Relaxed structures: Pnma LaGaO3(110) on R-3m CsICl2(01-12)

2 cells of LaGaO3(110) on 3 of CsICl2(01-12), with [001] along [01-1-1]; the film is strained by −1.2% and −1.7% in the plane and +1.2% along its normal. The learned potential PET-MAD placed the film on the substrate, for up to three pairs of terminations. DFT then relaxed up to 6 Å on each side of the interface, with the rest of the substrate held and the rest of the film rigid, and the same atoms of each slab alone.

The interface (30 Cl, 15 Cs, 36 Ga, 15 I, 36 La and 108 O atoms), relaxed in r2SCAN+rVV10:
240
Lattice="5.4435 0 0 0 18.7087 0 0 0 56" pbc="T T F"
Cl 1.218 3.114 7.383
Cl 1.218 9.35 7.383
Cl 1.218 15.586 7.383
I 4.774 3.12 9.049
I 4.774 9.356 9.049
I 4.774 15.592 9.049
Cs 2.05 0.005 9.216
Cs 2.05 6.242 9.216
Cs 2.05 12.478 9.216
Cl 2.854 3.122 10.799
Cl 2.854 9.359 10.799
Cl 2.854 15.595 10.799
Cl 4.806 0.005 11.511
Cl 4.806 6.242 11.511
Cl 4.806 12.478 11.511
I 2.892 0 13.213
Cs 0.171 3.118 13.213
I 2.892 6.236 13.213
Cs 0.171 9.354 13.213
I 2.892 12.473 13.213
Cs 0.171 15.591 13.213
Cl 0.978 0 14.9
Cl 0.978 6.236 14.9
Cl 0.978 12.473 14.9
Cl 2.935 3.118 15.575
Cl 2.935 9.354 15.575
Cl 2.935 15.591 15.575
Cs 3.743 0 17.263
I 1.021 3.118 17.263
Cs 3.743 6.236 17.263
I 1.021 9.354 17.263
Cs 3.743 12.473 17.263
I 1.021 15.591 17.263
Cl 4.551 3.118 18.951
Cl 4.551 9.354 18.951
Cl 4.551 15.591 18.951
Cl 1.063 0 19.626
Cl 1.063 6.236 19.626
Cl 1.063 12.473 19.626
I 4.593 0 21.314
Cs 1.871 3.118 21.314
I 4.593 6.236 21.314
Cs 1.871 9.354 21.314
I 4.593 12.473 21.314
Cs 1.871 15.591 21.314
Cl 2.63 6.207 22.939
Cl 2.678 0.025 23.012
Cl 2.689 12.491 23.033
Cl 4.738 2.936 23.608
Cl 4.624 15.595 23.736
Cl 4.527 9.515 23.798
Cs 5.389 6.079 25.072
I 2.922 3.27 25.415
Cs 0.05 18.57 25.361
I 2.876 8.801 25.572
I 2.876 15.778 25.652
Cs 0.126 12.89 25.927
Cl 1.205 3.77 27.197
Cl 1.372 7.837 27.472
Cl 1.188 15.923 27.525
O 3.33 12.955 27.944
O 0.712 0.821 28.125
La 2.929 1.262 28.439
O 4.123 3.392 28.516
La 2.928 10.681 28.477
O 0.564 10.857 28.503
O 3.798 17.857 28.532
O 4.001 8.609 28.614
Ga 0.016 18.381 29.344
Ga 0.141 9.204 29.423
Ga 3.053 13.791 29.485
Ga 3.062 4.401 29.552
O 1.752 5.506 30.175
O 4.439 0.886 30.437
La 0.178 2.932 30.464
La 3.096 7.579 30.54
O 1.819 9.641 30.55
O 2.69 12.218 30.534
O 4.505 14.301 30.545
O 1.857 14.808 30.453
O 1.746 0.331 30.641
O 2.53 2.906 30.603
La 0.295 12.208 30.637
O 0.046 17.014 30.617
La 2.996 16.969 30.594
O 4.374 5.074 30.723
O 0.085 7.694 30.675
O 4.528 10.198 30.654
Ga 0.368 6.034 31.555
Ga 0.324 15.374 31.561
Ga 3.016 1.339 31.714
Ga 3.038 10.666 31.742
O 4.444 2.35 32.55
O 4.358 11.74 32.645
O 0.668 4.448 32.737
O 1.677 6.944 32.694
La 3.042 13.818 32.739
O 1.574 16.37 32.736
La 3.047 4.478 32.78
La 0.337 9.085 32.812
O 3.362 9.119 32.823
O 0.64 13.82 32.784
O 4.3 15.883 32.827
La 0.352 18.518 32.801
O 3.402 18.459 32.766
O 4.397 6.573 32.92
O 1.637 11.269 32.937
O 1.743 1.91 33.07
Ga 0.289 2.885 33.912
Ga 3.048 7.576 33.925
Ga 0.269 12.239 33.94
Ga 3.034 16.94 33.917
O 4.221 3.803 34.742
O 4.221 13.157 34.742
La 0.28 5.956 34.949
La 0.28 15.31 34.949
O 5.39 1.315 35.008
O 1.77 8.621 34.979
O 5.39 10.669 35.008
O 1.77 17.975 34.979
O 2.668 6.041 35.093
O 4.488 8.094 35.129
O 2.668 15.395 35.093
O 4.488 17.448 35.129
La 3.002 1.401 35.157
La 3.002 10.755 35.157
O 1.496 3.556 35.363
O 1.496 12.911 35.363
Ga 3.031 4.457 36.186
Ga 0.308 9.135 36.187
Ga 3.031 13.812 36.186
Ga 0.308 18.489 36.187
O 4.564 5.356 37.013
O 4.564 14.71 37.013
La 3.059 7.514 37.219
La 3.059 16.869 37.219
O 1.569 0.821 37.25
O 3.392 2.872 37.276
O 1.569 10.175 37.25
O 3.392 12.226 37.276
O 4.294 0.296 37.397
La 0.338 2.96 37.427
O 0.671 7.597 37.361
O 4.294 9.65 37.397
La 0.338 12.315 37.427
O 0.671 16.951 37.361
O 1.844 5.115 37.632
O 1.844 14.469 37.632
Ga 3.031 1.338 38.455
Ga 0.309 6.014 38.455
Ga 3.031 10.692 38.455
Ga 0.309 15.368 38.455
O 4.221 6.918 39.279
O 4.221 16.272 39.279
O 1.77 2.381 39.516
O 5.39 4.43 39.545
La 0.28 9.071 39.486
O 1.77 11.736 39.516
O 5.39 13.784 39.545
La 0.28 18.425 39.486
O 2.668 9.156 39.63
O 2.668 18.51 39.63
O 4.488 1.854 39.666
La 3.002 4.516 39.694
O 4.488 11.208 39.666
La 3.002 13.87 39.694
O 1.496 6.671 39.9
O 1.496 16.026 39.9
Ga 0.308 2.895 40.724
Ga 3.031 7.572 40.722
Ga 0.308 12.25 40.724
Ga 3.031 16.927 40.722
O 4.564 8.471 41.55
O 4.564 17.825 41.55
La 3.059 1.275 41.756
O 1.569 3.936 41.787
O 3.392 5.987 41.813
La 3.059 10.629 41.756
O 1.569 13.29 41.787
O 3.392 15.341 41.813
O 0.671 1.357 41.898
O 4.294 3.411 41.934
O 0.671 10.712 41.898
O 4.294 12.765 41.934
La 0.338 6.075 41.964
La 0.338 15.43 41.964
O 1.844 8.23 42.169
O 1.844 17.584 42.169
Ga 3.031 4.453 42.992
Ga 0.309 9.129 42.992
Ga 3.031 13.807 42.992
Ga 0.309 18.483 42.992
O 4.297 0.745 43.808
O 4.297 10.099 43.808
O 1.721 5.476 44.023
O 1.721 14.83 44.023
La 0.274 2.871 44.09
O 2.667 2.912 44.12
La 3.01 7.583 44.131
O 5.393 7.553 44.144
La 0.274 12.226 44.09
O 2.667 12.266 44.12
La 3.01 16.938 44.131
O 5.393 16.908 44.144
O 4.446 5.045 44.209
O 4.446 14.399 44.209
O 1.587 0.329 44.376
O 1.587 9.683 44.376
Ga 3.072 1.326 45.182
Ga 3.072 10.68 45.182
Ga 0.289 6.011 45.35
Ga 0.289 15.365 45.35
O 4.355 2.34 46.224
O 1.678 7.008 46.204
O 4.355 11.694 46.224
O 1.678 16.363 46.204
O 0.587 4.346 46.271
La 3.058 4.413 46.276
O 3.569 9.105 46.291
O 0.587 13.701 46.271
La 3.058 13.768 46.276
O 3.569 18.459 46.291
O 1.707 1.78 46.48
La 0.474 9.142 46.518
O 1.707 11.135 46.48
La 0.474 18.497 46.518
O 4.331 6.484 46.749
O 4.331 15.839 46.749
Ga 3.027 7.613 47.349
Ga 3.027 16.968 47.349
Ga 0.633 2.959 47.529
Ga 0.633 12.313 47.529
O 2.28 3.557 48.343
O 2.28 12.911 48.343
La 3.148 1.444 48.503
O 2.137 8.628 48.525
La 3.148 10.798 48.503
O 2.137 17.982 48.525
O 5.417 1.639 48.621
O 5.417 10.993 48.621

The strained slab of Pnma LaGaO3(110) alone (36 Ga, 36 La and 108 O atoms), relaxed in r2SCAN+rVV10:
180
Lattice="5.4435 0 0 0 18.7087 0 0 0 33.6" pbc="T T F"
O 0.641 1.073 6.663
La 2.92 1.228 6.709
O 3.889 3.387 6.727
O 0.641 10.427 6.663
La 2.92 10.582 6.708
O 3.888 12.741 6.726
O 3.808 8.488 6.913
O 3.807 17.843 6.913
Ga 0 9.089 7.756
Ga 0 18.444 7.756
Ga 3.014 4.4 7.908
Ga 3.014 13.755 7.908
O 1.705 5.524 8.501
O 1.706 14.878 8.502
O 4.335 0.896 8.776
La 0.137 2.882 8.752
O 4.335 10.251 8.776
La 0.137 12.236 8.752
O 1.678 0.3 9.031
O 2.474 2.914 8.972
O 4.359 5.015 9.049
La 2.996 7.588 8.959
O 0.005 7.673 8.993
O 1.678 9.654 9.031
O 2.475 12.268 8.972
O 4.36 14.368 9.048
La 2.996 16.943 8.959
O 0.005 17.027 8.993
Ga 0.312 6.01 9.91
Ga 0.313 15.365 9.91
Ga 2.972 1.331 10.066
Ga 2.972 10.685 10.066
O 4.443 2.337 10.879
O 4.443 11.691 10.879
O 1.618 6.964 11.039
O 1.617 16.319 11.04
La 3.022 4.436 11.128
O 0.652 4.454 11.098
O 3.386 9.103 11.128
O 0.652 13.808 11.098
La 3.022 13.79 11.128
O 3.386 18.457 11.128
O 4.341 6.539 11.24
La 0.334 9.134 11.175
O 4.341 15.894 11.24
La 0.334 18.489 11.175
O 1.737 1.906 11.436
O 1.738 11.261 11.437
Ga 0.272 2.873 12.253
Ga 3.035 7.57 12.268
Ga 0.272 12.227 12.253
Ga 3.034 16.925 12.268
O 4.209 3.788 13.088
O 4.209 13.143 13.088
La 0.268 5.942 13.294
O 1.758 8.607 13.324
La 0.268 15.296 13.294
O 1.758 17.961 13.324
O 5.378 1.301 13.354
O 2.656 6.026 13.439
O 5.378 10.655 13.354
O 2.656 15.381 13.439
La 2.99 1.387 13.502
O 4.476 8.079 13.474
La 2.99 10.741 13.502
O 4.476 17.434 13.474
O 1.484 3.542 13.709
O 1.484 12.896 13.709
Ga 3.019 4.443 14.531
Ga 0.296 9.121 14.532
Ga 3.019 13.798 14.531
Ga 0.296 18.475 14.532
O 4.551 5.342 15.358
O 4.551 14.696 15.358
O 1.557 0.807 15.596
O 3.38 2.858 15.621
La 3.047 7.5 15.564
O 1.557 10.161 15.596
O 3.38 12.212 15.621
La 3.047 16.854 15.564
O 4.282 0.282 15.742
O 0.659 7.583 15.706
O 4.282 9.636 15.742
O 0.659 16.937 15.706
La 0.326 2.946 15.772
La 0.326 12.3 15.772
O 1.832 5.101 15.977
O 1.832 14.455 15.977
Ga 3.019 1.324 16.8
Ga 0.297 6 16.8
Ga 3.019 10.678 16.8
Ga 0.297 15.354 16.8
O 4.209 6.903 17.625
O 4.209 16.258 17.625
La 0.268 9.057 17.831
La 0.268 18.411 17.831
O 1.758 2.367 17.861
O 5.378 4.416 17.89
O 1.758 11.722 17.861
O 5.378 13.77 17.89
O 4.476 1.84 18.011
La 2.99 4.502 18.039
O 2.656 9.141 17.976
O 4.476 11.194 18.011
La 2.99 13.856 18.039
O 2.656 18.496 17.976
O 1.484 6.657 18.245
O 1.484 16.011 18.245
Ga 0.296 2.881 19.069
Ga 3.019 7.558 19.068
Ga 0.296 12.236 19.069
Ga 3.019 16.913 19.068
O 4.551 8.457 19.895
O 4.551 17.811 19.895
La 3.047 1.26 20.101
O 1.557 3.922 20.133
La 3.047 10.615 20.101
O 1.557 13.276 20.133
O 0.659 1.343 20.243
O 3.38 5.973 20.158
O 0.659 10.697 20.243
O 3.38 15.327 20.158
O 4.282 3.397 20.279
La 0.326 6.061 20.309
O 4.282 12.751 20.279
La 0.326 15.415 20.309
O 1.832 8.216 20.514
O 1.832 17.57 20.514
Ga 3.019 4.439 21.337
Ga 0.297 9.115 21.337
Ga 3.019 13.793 21.337
Ga 0.297 18.469 21.337
O 4.285 0.731 22.153
O 4.285 10.085 22.153
La 0.262 2.857 22.435
O 1.709 5.462 22.368
La 0.262 12.211 22.435
O 1.709 14.816 22.368
O 2.655 2.897 22.466
O 5.381 7.539 22.489
La 2.998 7.569 22.476
O 2.655 12.252 22.466
La 2.998 16.923 22.476
O 5.381 16.893 22.489
O 4.434 5.031 22.554
O 4.434 14.385 22.554
O 1.575 0.315 22.721
O 1.575 9.669 22.721
Ga 3.06 1.312 23.528
Ga 3.06 10.666 23.528
Ga 0.277 5.996 23.695
Ga 0.277 15.351 23.695
O 1.665 6.994 24.55
O 1.665 16.349 24.55
O 4.343 2.326 24.569
O 0.575 4.332 24.616
La 3.046 4.399 24.621
O 3.557 9.091 24.636
O 4.343 11.68 24.569
O 0.575 13.687 24.616
La 3.046 13.753 24.621
O 3.557 18.445 24.636
O 1.695 1.766 24.826
O 1.695 11.12 24.826
La 0.462 9.128 24.863
La 0.462 18.482 24.863
O 4.319 6.47 25.094
O 4.319 15.825 25.094
Ga 3.015 7.599 25.694
Ga 3.015 16.953 25.694
Ga 0.622 2.944 25.874
Ga 0.622 12.299 25.874
O 2.268 3.542 26.688
O 2.268 12.897 26.688
La 3.136 1.43 26.849
La 3.136 10.784 26.849
O 2.125 8.614 26.87
O 2.125 17.968 26.87
O 5.405 1.625 26.966
O 5.405 10.979 26.966
